Relaxed surfaces of NaKMgSnSe4 (P2/c)

Miller indices refer to the conventional cell with roughly a = 15.0 Å, b = 8.0 Å, c = 6.9 Å, beta = 107.9°. A slab's termination, or an adsorbate's site, needn't be the most stable one. Unless it was free, the lattice is the bulk crystal's, which may come from another functional.

A (20-1) slab (8 K, 8 Mg, 8 Na, 32 Se and 8 Sn atoms), relaxed in r2SCAN+rVV10:
64
Lattice="7.9531 0 0 0 17.0717 0 0 0 24.836" pbc="T T F"
K 5.015 9.354 7.623
Se 3.093 12.148 7.563
K 0.991 9.298 7.738
Se 3.103 3.229 7.789
Se 7.025 11.952 7.76
Na 5.013 0.873 7.999
Se 7.004 3.053 8.04
Na 0.997 0.834 8.113
Se 6.915 6.689 8.147
Se 6.877 15.587 8.084
Se 3.027 6.808 8.311
Sn 5.083 13.671 8.299
Mg 1.002 13.776 8.267
Se 3.019 15.716 8.255
Sn 5.067 4.824 8.437
Mg 1.006 4.871 8.419
K 2.978 11.253 10.744
Na 2.963 2.724 10.779
Na 7.002 2.715 10.93
K 7.001 11.237 10.87
Se 1.029 13.811 10.893
Se 4.979 13.789 10.908
Sn 2.905 15.72 10.93
Mg 7.01 15.683 10.93
Se 1.003 0.498 11.027
Se 4.967 4.948 11.026
Se 1.055 4.96 11.042
Mg 7.021 6.834 10.994
Sn 2.917 6.895 10.998
Se 4.938 0.463 11.108
Se 0.999 8.717 11.058
Se 4.965 8.69 11.147
Se 3.016 6.849 13.728
Se 2.988 15.694 13.689
Sn 5.036 0.417 13.838
Mg 0.932 0.478 13.842
Se 2.986 2.364 13.81
Se 6.898 2.353 13.794
Se 6.95 6.814 13.809
Se 6.954 15.667 13.778
Na 0.951 4.597 13.906
Mg 0.944 8.701 13.906
Sn 5.048 8.664 13.906
Se 2.974 10.595 13.928
Se 6.924 10.573 13.943
K 0.952 13.147 13.966
Na 4.99 4.588 14.057
K 4.975 13.13 14.092
Mg 6.947 2.441 16.417
Sn 2.886 2.489 16.399
Se 4.926 0.504 16.525
Sn 2.87 10.713 16.537
Se 4.934 8.668 16.581
Mg 6.951 10.608 16.569
Se 1.038 0.623 16.689
Na 6.956 6.478 16.723
Se 0.95 4.259 16.796
Na 2.94 6.439 16.837
Se 1.076 8.796 16.752
Se 4.851 4.083 17.047
Se 0.928 12.432 17.076
K 6.962 15.086 17.098
K 2.939 15.03 17.213
Se 4.86 12.236 17.273

A (011) slab (12 K, 12 Mg, 12 Na, 48 Se and 12 Sn atoms), relaxed in r2SCAN+rVV10:
96
Lattice="10.5036 0 0 3.0211 14.8645 0 0 0 29.6768" pbc="T T F"
K 9.424 8.591 7.416
Se 11.612 5.861 7.652
Na 7.764 1.056 7.842
Se 13.035 13.716 7.792
Se 5.436 3.056 7.907
Se 6.925 10.973 7.874
Mg 3.191 4.35 8.351
Mg 4.682 12.228 8.41
K 5.495 8.212 8.76
Se 7.977 5.873 8.941
Na 4.09 0.814 9.176
Se 9.447 13.688 9.173
Se 1.663 2.599 9.374
Sn 10.252 4.506 9.398
Se 3.175 10.422 9.376
Sn 11.721 12.273 9.481
Se 8.611 2.524 10.239
Sn 6.338 4.053 10.182
Se 10.08 10.277 10.232
Sn 7.796 11.8 10.219
Se 4.191 5.647 10.335
K 1.792 7.787 10.3
Na 0.268 0.338 10.35
Se 5.685 13.452 10.447
K 8.628 7.632 11.569
Na 7.124 0.181 11.698
Se 4.937 2.186 11.715
Mg 2.59 3.633 11.725
Se 6.387 9.948 11.702
Se 10.903 5.305 11.753
Mg 4.082 11.422 11.769
Se 12.393 13.096 11.819
Se 7.142 4.927 12.738
Se 8.598 12.684 12.796
K 4.882 7.316 12.901
Na 6.381 14.744 12.947
Mg 9.417 3.371 13.006
Se 1.118 1.779 13.096
Se 2.6 9.573 13.1
Mg 10.896 11.156 13.058
Se 3.402 4.633 14.147
Se 7.847 1.499 14.189
Sn 5.705 3.117 14.178
Se 9.356 9.285 14.23
Sn 7.191 10.857 14.204
Se 4.896 12.389 14.216
K 11.636 7.015 14.316
Na 13.162 14.45 14.341
Na 9.406 14.055 15.335
Se 10.19 4.356 15.447
K 7.911 6.626 15.361
Se 4.147 1.252 15.461
Sn 1.852 2.783 15.473
Se 5.641 9.008 15.53
Sn 3.338 10.523 15.499
Se 11.7 12.141 15.487
Mg 8.65 2.485 16.618
Se 6.443 4.067 16.577
Se 7.925 11.862 16.58
Mg 10.13 10.27 16.671
Na 5.683 13.761 16.73
K 4.161 6.325 16.776
Se 0.445 0.957 16.881
Se 1.901 8.714 16.939
Se 7.153 0.545 17.858
Mg 4.961 2.219 17.908
Se 8.643 8.336 17.923
Se 2.656 3.693 17.975
Mg 6.453 10.008 17.952
Se 4.106 11.455 17.962
Na 12.422 13.46 17.979
K 10.919 6.008 18.107
Se 3.358 0.188 19.23
Se 4.852 7.994 19.342
Na 8.775 13.302 19.327
Se 9.467 3.364 19.445
K 7.251 5.854 19.377
Se 10.936 11.116 19.438
Sn 1.247 1.84 19.458
Sn 2.705 9.588 19.494
Sn 7.826 1.368 20.196
Se 5.868 3.218 20.301
Sn 9.294 9.135 20.279
Se 7.38 11.042 20.303
Na 4.953 12.826 20.501
Se 13.121 14.817 20.504
Se 11.57 7.767 20.736
K 3.548 5.428 20.917
Mg 4.361 1.412 21.267
Mg 5.852 9.29 21.326
Se 2.118 2.668 21.803
Se 3.607 10.584 21.77
Na 11.783 12.584 21.835
Se 9.533 14.789 21.885
Se 7.934 7.78 22.025
K 10.122 5.049 22.261

A (010) slab (8 K, 8 Mg, 8 Na, 32 Se and 8 Sn atoms), relaxed in r2SCAN+rVV10:
64
Lattice="6.861 0 0 -2.236 14.4461 0 0 0 29.5626" pbc="T T F"
K 4.028 7.223 7.364
Se 1.342 4.669 7.471
Se -0.148 9.777 7.471
Se 4.23 2.158 7.594
Se 3.826 12.288 7.594
Na 1.715 0 7.881
Sn 6.231 3.443 8.385
Sn 1.825 11.003 8.385
Na 5.146 0 9.506
K 0.597 7.223 9.501
Mg 2.82 3.446 9.631
Mg -1.625 11 9.631
Se 0.626 1.788 9.903
Se 4.984 5.114 9.865
Se 3.071 9.332 9.865
Se 0.569 12.658 9.903
Se 1.668 4.92 11.723
Se -0.474 9.526 11.723
Se 3.994 1.942 11.762
Se 4.062 12.504 11.762
Mg 6.266 3.434 11.91
K 4.028 7.223 11.925
Mg 1.79 11.012 11.91
Na 1.715 0 11.961
Na 5.146 0 13.64
Sn 2.835 3.442 13.624
Sn -1.64 11.004 13.624
K 0.597 7.223 13.65
Se 0.589 1.937 13.89
Se 5.117 4.926 13.882
Se 2.939 9.52 13.882
Se 0.605 12.509 13.89
Se 4.02 1.937 15.673
Se 1.686 4.926 15.681
Se -0.492 9.52 15.681
Se 4.036 12.509 15.673
Na 1.715 0 15.922
Sn 6.265 3.442 15.939
K 4.028 7.223 15.912
Sn 1.79 11.004 15.939
Na 5.146 0 17.602
K 0.597 7.223 17.638
Mg 2.835 3.434 17.653
Mg -1.641 11.012 17.653
Se 0.563 1.942 17.801
Se 5.099 4.92 17.84
Se 2.957 9.526 17.84
Se 0.631 12.504 17.801
Se 4.056 1.788 19.66
Se 1.554 5.114 19.698
Se -0.359 9.332 19.698
Se 3.999 12.658 19.66
Mg 6.25 3.446 19.932
Mg 1.805 11 19.932
Na 1.715 0 20.057
K 4.028 7.223 20.062
Sn 2.8 3.443 21.177
Sn -1.605 11.003 21.177
Na 5.146 0 21.682
Se 0.799 2.158 21.968
Se 0.395 12.288 21.968
Se 4.773 4.669 22.092
Se 3.283 9.777 22.092
K 0.597 7.223 22.199

A (21-1) slab (12 K, 12 Mg, 12 Na, 48 Se and 12 Sn atoms), relaxed in r2SCAN+rVV10:
96
Lattice="10.5036 0 0 4.5614 16.0042 0 0 0 30.7054" pbc="T T F"
Se 4.197 12.246 7.911
Se 7.137 3.469 8.052
K 8.008 6.643 8.404
Na 5.049 14.956 8.888
Se 3.495 4.562 9.026
Se 11.021 13.104 8.993
Mg 6.259 11.526 9.347
Mg 9.224 3.041 9.562
Se 8.448 10.153 9.684
K 4.088 7.651 9.835
Se 0.917 1.732 10.033
Sn 13.276 12.248 10.07
Sn 5.745 3.805 10.199
Se 10.221 5.309 10.239
Se 7.256 13.718 10.228
Na 11.676 15.721 10.22
K 10.77 8.309 11.033
Sn 9.416 12.35 10.978
Sn 1.904 4.029 11.087
Se 4.688 10.641 11.183
Na 3.186 0.3 11.311
Se 6.49 5.984 11.345
Se 13.999 14.337 11.368
Se 7.688 2.314 11.489
Se 11.657 11.238 12.065
Se 4.147 2.906 12.208
K 7.128 8.894 12.355
Mg 5.695 13.038 12.421
Na 10.102 0.913 12.523
Mg 8.681 4.723 12.5
Se 2.655 6.402 12.502
Se 10.131 14.702 12.483
Se 7.982 11.84 13.348
Se 11.014 3.556 13.457
Mg 4.935 5.311 13.642
Mg 12.427 13.619 13.59
K 3.359 9.349 13.665
Na 6.319 1.328 13.753
Se 9.443 7.008 13.797
Se 6.443 15.317 13.794
Se 4.176 12.426 14.57
Se 7.178 4.131 14.685
Sn 8.739 14.103 14.721
Na 2.663 1.957 14.843
Sn 11.748 5.843 14.766
K 10.2 9.964 14.785
Se 13.225 15.872 14.908
Se 5.702 7.559 14.958
Se 10.904 12.917 15.748
Se 3.38 4.604 15.797
Na 9.381 2.515 15.863
K 6.405 10.512 15.92
Sn 4.857 14.633 15.939
Se 4.866 0.341 16.02
Sn 7.867 6.373 15.984
Se 12.429 8.05 16.135
Se 10.162 5.159 16.911
Se 7.163 13.468 16.908
Na 5.724 3.144 16.952
K 13.247 11.127 17.04
Mg 4.179 6.857 17.115
Mg 11.67 15.165 17.063
Se 1.03 0.916 17.248
Se 8.623 8.636 17.357
Na 1.942 3.559 18.182
Se 6.474 5.774 18.222
Se 13.95 14.074 18.203
Mg 7.925 15.753 18.205
Mg 10.91 7.438 18.284
K 9.477 11.582 18.35
Se 7.896 1.565 18.498
Se 4.948 9.238 18.64
Se 4.356 2.157 19.216
Se 2.606 6.139 19.337
Na 8.858 4.172 19.395
Se 10.115 14.492 19.36
Se 11.917 9.835 19.522
Sn 10.14 0.442 19.618
Sn 7.189 8.126 19.728
K 5.835 12.167 19.673
Sn 6.299 0.667 20.507
Na 4.929 4.755 20.485
Se 9.35 6.758 20.478
Se 6.384 15.167 20.467
Sn 3.329 8.228 20.636
Se 11.127 2.739 20.672
K 12.517 12.825 20.871
Se 8.157 10.323 21.021
Mg 2.819 1.431 21.143
Mg 10.346 8.949 21.359
Se 5.585 7.372 21.713
Se 13.11 15.914 21.679
Na 11.556 5.52 21.817
K 8.597 13.833 22.302
Se 4.907 1.003 22.654
Se 12.408 8.23 22.794

A (210) slab (8 K, 8 Mg, 8 Na, 32 Se and 8 Sn atoms), relaxed in r2SCAN+rVV10 with the first 28 atoms held:
64
Lattice="6.861 0 0 -2.236 21.4871 0 0 0 25.6538" pbc="T T F"
Se 5.163 16.105 10.729
K 4.028 2.656 10.829
Na -0.521 13.419 10.847
Se 0.594 10.649 10.948
Mg 4.062 18.592 10.93
Se 2.914 21.117 11.206
Se -0.551 7.151 11.82
Sn 5.19 9.565 11.986
Se 1.732 17.639 12.122
K 0.597 4.149 12.184
Se 4.024 12.058 12.228
Na 2.91 14.889 12.181
Sn 0.63 20.071 12.248
Se 1.719 1.084 12.527
Se 2.906 8.629 13.127
Sn 1.759 11.128 13.406
Se -1.635 19.142 13.426
K 4.028 5.564 13.47
Se 0.657 13.56 13.531
Na -0.521 16.311 13.473
Sn 6.296 0.147 13.668
Se 5.176 2.561 13.834
Se -0.525 10.083 14.448
Mg 5.188 12.607 14.724
Se 1.796 20.551 14.706
K 0.597 7.056 14.825
Na 2.91 17.78 14.807
Se 4.088 15.094 14.925
Se 2.712 3.006 7.583
Se 4.9 13.486 7.723
K 1.734 20.856 7.877
Se 0.696 7.41 8.066
Na -0.741 10.69 8.23
Se 2.964 17.898 8.304
Sn 1.525 4.982 8.539
Sn 3.753 15.465 8.702
Se 6.113 4.152 9.207
K 0.599 1.188 9.319
Na 2.963 12.019 9.439
Mg 5.337 6.69 9.482
Se 1.513 14.651 9.457
Se 4.108 9.2 9.551
Mg 0.739 17.178 9.779
Se -0.477 19.617 9.825
Se 2.963 5.717 10.55
Mg 1.745 8.105 10.551
Mg 2.88 1.607 15.103
Se 1.662 3.995 15.103
Se 2.866 11.582 15.829
Mg 1.65 14.021 15.875
Se 0.518 0.512 16.102
Mg 6.15 3.023 16.172
Se 0.876 16.549 16.197
Na -0.573 19.18 16.215
K 4.027 8.524 16.334
Se 5.374 5.561 16.447
Sn -1.364 15.734 16.952
Sn 3.1 4.731 17.114
Se -0.575 13.301 17.349
Na 3.13 20.509 17.424
Se 3.93 2.302 17.587
K 0.656 10.343 17.777
Se 4.351 17.713 17.931
Se 1.914 6.707 18.071

A (110) slab (8 K, 8 Mg, 8 Na, 32 Se and 8 Sn atoms), relaxed in r2SCAN+rVV10 with the first 27 atoms held:
64
Lattice="6.861 0 0 -2.236 16.4906 0 0 0 29.3888" pbc="T T F"
K 0.597 3.925 12.046
Sn 1.759 8.238 12.024
Na 2.91 12.192 12.085
Mg 4.062 16.101 12.102
Se -0.525 6.911 12.671
Se 0.657 10.497 12.932
Se 1.732 14.813 12.921
Se 5.15 1.909 13.182
Sn 2.866 0.582 13.829
K 4.028 4.894 13.807
Mg 5.188 9.209 13.751
Na -0.521 13.118 13.768
Se 2.88 7.839 14.411
Se -1.635 15.811 14.642
Se 4.088 11.497 14.747
Se 1.719 2.856 14.903
Mg 1.758 10.116 15.397
Na 2.91 14.076 15.507
K 0.597 5.867 15.573
Sn 6.296 1.6 15.678
Se -0.551 8.825 16.202
Se 4.031 0.239 16.309
Se 0.594 12.416 16.511
Se 5.176 3.83 16.618
Sn 5.19 11.055 17.142
K 4.028 6.788 17.247
Na -0.521 15.07 17.313
Se 3.906 7.37 7.781
Se -0.783 14.945 7.833
K 0.57 1.57 8.246
Na 2.976 9.995 8.489
Mg 1.751 6.483 8.875
Se -0.303 4.904 9.1
Se 2.132 12.718 9.077
Sn 4.026 14.356 9.097
Se 0.507 8.65 9.557
Se 4.994 0.007 9.663
Sn 5.183 7.088 10.047
K 4.1 2.987 10.151
Mg 0.532 15.147 10.338
Na -0.378 11.307 10.376
Se 2.977 5.843 11.069
Se 4.031 9.425 11.184
Se -1.617 13.77 11.294
Se 1.717 0.969 11.371
Mg 2.914 2.487 17.342
Se 3.954 13.475 18.025
Se 0.575 1.102 18.078
Se 2.948 9.897 18.066
Se 1.67 4.799 18.158
Na 2.778 15.977 19.029
Mg -0.394 3.34 19.075
Sn 1.785 12.245 19.132
K 0.552 7.632 19.318
Se -0.413 10.721 19.658
Se 4.185 2.204 19.839
Se 0.395 14.468 19.951
Mg -1.66 12.924 20.235
Sn 2.841 4.314 20.392
Se 4.414 6.228 20.613
Na 1.864 0.79 20.793
K 3.955 9.298 21.327
Se 3.036 12.275 21.433
Se 0.775 3.49 21.542
